Relaxed surfaces of Mg2RhFe3O8 (R-3m)

Miller indices refer to the conventional cell with roughly a = 6.0 Å, c = 14.6 Å. A slab's termination, or an adsorbate's site, needn't be the most stable one. Unless it was free, the lattice is the bulk crystal's, which may come from another functional.

A (01-12) slab with O2H added as an adsorbate (24 Fe, 1 H, 16 Mg, 66 O and 8 Rh atoms, net moment 1 μB), relaxed in r2SCAN+U with the first 30 atoms held:
115
Lattice="11.9862 0 0 0 11.9952 0 0 0 22.8187" pbc="T T F"
Mg 5.988 3.44 6.722
Mg 0.003 9.438 6.722
O 1.723 1.463 7.027
O 10.266 1.46 7.028
O 4.503 1.642 6.972
O 7.487 1.633 6.973
O 4.271 7.461 7.027
O 7.715 7.458 7.028
O 1.492 7.638 6.972
O 10.494 7.632 6.973
Fe 3.102 0.156 7.177
Fe 8.886 0.154 7.173
Rh 3 3.011 7.161
Rh 8.985 3.007 7.16
O 4.406 4.514 7.158
O 7.578 4.507 7.157
O 1.726 4.574 7.208
O 10.256 4.572 7.206
Fe 2.892 6.153 7.177
Fe 9.095 6.152 7.173
Rh 2.993 9.008 7.161
Rh 8.994 9.005 7.16
O 1.587 10.511 7.158
O 10.401 10.506 7.156
O 4.267 10.573 7.207
O 7.723 10.569 7.206
Mg 0.002 1.53 7.996
Mg 5.992 7.528 7.996
Mg 5.993 1.364 8.199
Mg 0.001 7.361 8.198
O 3.041 3.15 9.122
O 8.946 3.137 9.12
O 6 3.155 9.124
Fe 10.498 4.472 9.138
O 2.967 5.899 9.14
O 9.017 5.916 9.143
O 2.953 9.146 9.121
O 9.029 9.124 9.124
O 11.983 9.149 9.122
Fe 7.473 10.46 9.141
O 3.025 11.898 9.141
O 8.962 11.907 9.141
O 11.982 3.089 9.248
Fe 1.483 4.472 9.155
Fe 4.5 4.594 9.194
Fe 7.495 4.595 9.17
O 6.016 5.935 9.247
Fe 4.519 10.465 9.172
Fe 1.5 10.59 9.189
Fe 10.479 10.585 9.161
O 11.968 11.923 9.238
O 11.969 5.816 9.31
O 6.002 9.08 9.26
O 6.014 11.813 9.305
Mg 2.99 1.5 10.215
Mg 9.001 1.503 10.234
Mg 3.01 7.499 10.214
Mg 8.93 7.492 10.264
Fe 6.034 3.025 11.229
O 4.683 4.502 11.218
O 7.411 4.508 11.216
O 10.569 4.487 11.241
Fe 11.949 9.015 11.213
O 1.306 10.493 11.226
O 7.417 10.492 11.247
O 10.577 10.5 11.204
Rh 6.02 0.011 11.317
Rh 11.964 0.031 11.286
O 1.388 1.521 11.315
O 4.621 1.525 11.278
O 7.389 1.554 11.341
Fe 11.949 3.019 11.271
O 1.307 4.497 11.27
Rh 6.019 6.036 11.299
Rh 11.954 6.003 11.316
O 1.371 7.513 11.274
O 4.6 7.512 11.323
O 10.579 7.558 11.327
Fe 6.049 9.007 11.314
O 4.68 10.496 11.259
O 10.587 1.545 11.374
O 7.396 7.561 11.47
Mg 8.991 4.508 12.518
Mg 9.005 10.558 12.472
Fe 4.406 1.511 13.224
Mg 4.469 4.503 13.25
Fe 1.601 7.504 13.221
Fe 1.588 1.494 13.257
Fe 7.532 1.507 13.301
Fe 10.434 1.517 13.328
O 0.141 2.852 13.335
O 5.85 2.881 13.271
Mg 1.518 4.489 13.289
Fe 10.531 7.408 13.276
Fe 4.386 7.52 13.261
O 0.127 8.842 13.27
O 5.774 8.888 13.328
Mg 1.5 10.498 13.255
Mg 4.468 10.513 13.279
O 0.127 0.119 13.36
O 5.864 0.156 13.39
O 0.135 6.119 13.392
O 5.842 6.104 13.366
O 9.046 6.228 13.444
O 2.993 0.059 13.513
O 8.99 0.231 13.47
O 8.98 2.796 13.482
O 3 2.95 13.523
O 2.986 6.054 13.514
Fe 7.456 7.365 13.517
O 2.952 8.949 13.52
O 9.079 8.879 13.571
H 8.942 9.019 14.552
O 7.372 7.73 15.466
O 8.234 8.558 15.986

A (01-12) slab with O2H added as an adsorbate (24 Fe, 1 H, 16 Mg, 66 O and 8 Rh atoms, net moment 1 μB), relaxed in r2SCAN+U with the first 30 atoms held:
115
Lattice="11.9862 0 0 0 11.9952 0 0 0 22.8187" pbc="T T F"
Mg 5.988 3.44 6.722
Mg 0.003 9.438 6.722
O 1.723 1.463 7.027
O 10.266 1.46 7.028
O 4.503 1.642 6.972
O 7.487 1.633 6.973
O 4.271 7.461 7.027
O 7.715 7.458 7.028
O 1.492 7.638 6.972
O 10.494 7.632 6.973
Fe 3.102 0.156 7.177
Fe 8.886 0.154 7.173
Rh 3 3.011 7.161
Rh 8.985 3.007 7.16
O 4.406 4.514 7.158
O 7.578 4.507 7.157
O 1.726 4.574 7.208
O 10.256 4.572 7.206
Fe 2.892 6.153 7.177
Fe 9.095 6.152 7.173
Rh 2.993 9.008 7.161
Rh 8.994 9.005 7.16
O 1.587 10.511 7.158
O 10.401 10.506 7.156
O 4.267 10.573 7.207
O 7.723 10.569 7.206
Mg 0.002 1.53 7.996
Mg 5.992 7.528 7.996
Mg 5.993 1.364 8.199
Mg 0.001 7.361 8.198
O 3.034 3.14 9.12
O 8.95 3.119 9.124
O 5.995 3.155 9.117
O 2.971 5.901 9.134
O 9.015 5.911 9.134
O 2.956 9.148 9.116
O 9.029 9.133 9.116
O 11.976 9.154 9.11
O 3.021 11.906 9.139
O 8.966 11.92 9.144
Fe 1.471 4.466 9.18
Fe 10.504 4.458 9.157
Fe 4.496 4.587 9.203
Fe 7.496 4.583 9.178
O 6.01 5.925 9.233
O 5.998 9.094 9.246
Fe 4.511 10.479 9.174
Fe 7.477 10.482 9.154
Fe 1.493 10.591 9.193
Fe 10.481 10.589 9.168
O 11.966 11.935 9.222
O 11.977 3.082 9.253
O 11.962 5.812 9.292
O 6.008 11.814 9.299
Mg 2.956 1.498 10.246
Mg 3.013 7.498 10.213
Mg 8.976 7.494 10.241
Mg 9.043 1.493 10.302
Fe 6.031 3.011 11.235
O 1.323 4.5 11.233
O 4.68 4.499 11.223
O 7.405 4.501 11.209
O 10.563 4.492 11.239
Fe 11.954 9.012 11.222
O 1.327 10.48 11.2
O 7.415 10.492 11.245
O 10.577 10.513 11.205
Rh 6.009 0.007 11.317
Rh 11.972 0.022 11.28
O 4.609 1.519 11.275
O 7.377 1.544 11.337
Fe 11.934 2.987 11.32
Rh 6.016 6.028 11.284
Rh 11.961 6.002 11.305
O 1.376 7.516 11.266
O 4.612 7.521 11.312
O 10.596 7.549 11.329
Fe 6.032 9.027 11.279
O 4.667 10.485 11.27
O 1.371 1.492 11.366
O 7.387 7.544 11.369
O 10.606 1.521 11.482
Mg 8.986 4.506 12.534
Mg 8.99 10.531 12.544
O 0.153 0.071 13.223
Fe 4.38 1.512 13.223
Mg 1.544 4.522 13.244
Fe 1.593 7.51 13.216
Mg 1.544 10.498 13.234
Fe 7.536 1.511 13.313
O 5.836 2.875 13.267
O 0.21 2.951 13.284
Mg 4.496 4.503 13.262
Fe 4.41 7.502 13.252
Fe 7.553 7.511 13.321
Fe 10.449 7.501 13.291
O 0.15 8.879 13.254
O 5.857 8.858 13.334
Mg 4.486 10.508 13.296
O 5.832 0.145 13.378
Fe 1.539 1.522 13.428
O 5.869 6.126 13.355
O 0.137 6.156 13.375
O 2.98 0.075 13.533
O 8.932 0.225 13.501
O 8.933 2.81 13.503
O 3.004 6.061 13.504
O 8.995 6.229 13.458
O 9.006 8.793 13.468
O 2.996 8.951 13.519
Fe 10.417 1.52 13.592
O 3.014 2.954 13.562
O 11.13 1.444 15.396
O 0.6 1.369 15.454
H 0.783 2.123 16.03

A (01-12) slab (24 Fe, 16 Mg, 64 O and 8 Rh atoms), relaxed in r2SCAN+U with the first 30 atoms held:
112
Lattice="11.9862 0 0 0 11.9952 0 0 0 22.8187" pbc="T T F"
Mg 5.988 3.44 6.722
Mg 0.003 9.438 6.722
O 1.723 1.463 7.027
O 10.266 1.46 7.028
O 4.503 1.642 6.972
O 7.487 1.633 6.973
O 4.271 7.461 7.027
O 7.715 7.458 7.028
O 1.492 7.638 6.972
O 10.494 7.632 6.973
Fe 3.102 0.156 7.177
Fe 8.886 0.154 7.173
Rh 3 3.011 7.161
Rh 8.985 3.007 7.16
O 4.406 4.514 7.158
O 7.578 4.507 7.157
O 1.726 4.574 7.208
O 10.256 4.572 7.206
Fe 2.892 6.153 7.177
Fe 9.095 6.152 7.173
Rh 2.993 9.008 7.161
Rh 8.994 9.005 7.16
O 1.587 10.511 7.158
O 10.401 10.506 7.156
O 4.267 10.573 7.207
O 7.723 10.569 7.206
Mg 0.002 1.53 7.996
Mg 5.992 7.528 7.996
Mg 5.993 1.364 8.199
Mg 0.001 7.361 8.198
O 3.039 3.149 9.121
O 8.946 3.136 9.121
O 5.998 3.152 9.126
Fe 10.5 4.472 9.141
O 2.968 5.901 9.142
O 9.018 5.913 9.141
O 2.955 9.147 9.121
O 9.034 9.133 9.121
O 11.982 9.149 9.126
Fe 7.48 10.47 9.142
O 3.026 11.899 9.142
O 8.962 11.91 9.141
Fe 1.48 4.476 9.161
Fe 4.496 4.59 9.192
Fe 7.496 4.592 9.169
O 6.009 5.927 9.24
Fe 4.513 10.474 9.16
Fe 1.497 10.587 9.192
Fe 10.484 10.589 9.17
O 11.97 11.925 9.24
O 11.981 3.09 9.25
O 11.968 5.816 9.309
O 5.998 9.088 9.25
O 6.011 11.814 9.309
Mg 2.987 1.502 10.218
Mg 9.003 1.502 10.239
Mg 3.007 7.5 10.218
Mg 8.977 7.499 10.239
Fe 6.032 3.021 11.229
O 4.682 4.499 11.225
O 7.406 4.503 11.213
O 10.565 4.49 11.248
Fe 11.948 9.019 11.23
O 1.312 10.497 11.224
O 7.415 10.487 11.249
O 10.573 10.501 11.213
Rh 6.019 0.006 11.323
Rh 11.964 0.031 11.29
O 1.387 1.522 11.32
O 4.619 1.521 11.283
O 7.386 1.548 11.34
Fe 11.948 3.028 11.277
O 1.317 4.491 11.272
Rh 6.015 6.028 11.29
Rh 11.961 6.004 11.322
O 1.375 7.519 11.282
O 4.607 7.519 11.319
O 10.594 7.546 11.34
Fe 6.031 9.025 11.276
O 4.677 10.488 11.273
O 10.59 1.546 11.375
O 7.39 7.544 11.375
Mg 8.983 4.51 12.528
Mg 8.996 10.508 12.528
Fe 4.405 1.507 13.229
Fe 1.589 7.505 13.229
Fe 1.588 1.502 13.259
Fe 7.536 1.501 13.3
Fe 10.435 1.507 13.325
O 0.142 2.857 13.341
O 5.853 2.874 13.276
Mg 1.513 4.504 13.289
Mg 4.478 4.504 13.253
Fe 4.405 7.498 13.259
Fe 7.544 7.506 13.325
Fe 10.443 7.498 13.3
O 0.141 8.873 13.276
O 5.852 8.853 13.342
Mg 1.515 10.502 13.252
Mg 4.48 10.5 13.29
O 0.131 0.124 13.363
O 5.864 0.144 13.397
O 0.129 6.143 13.397
O 5.862 6.121 13.363
O 2.998 0.056 13.522
O 8.99 0.225 13.471
O 8.981 2.791 13.486
O 3.004 2.948 13.533
O 2.996 6.054 13.522
O 8.99 6.222 13.471
O 8.999 8.789 13.486
O 2.99 8.945 13.533
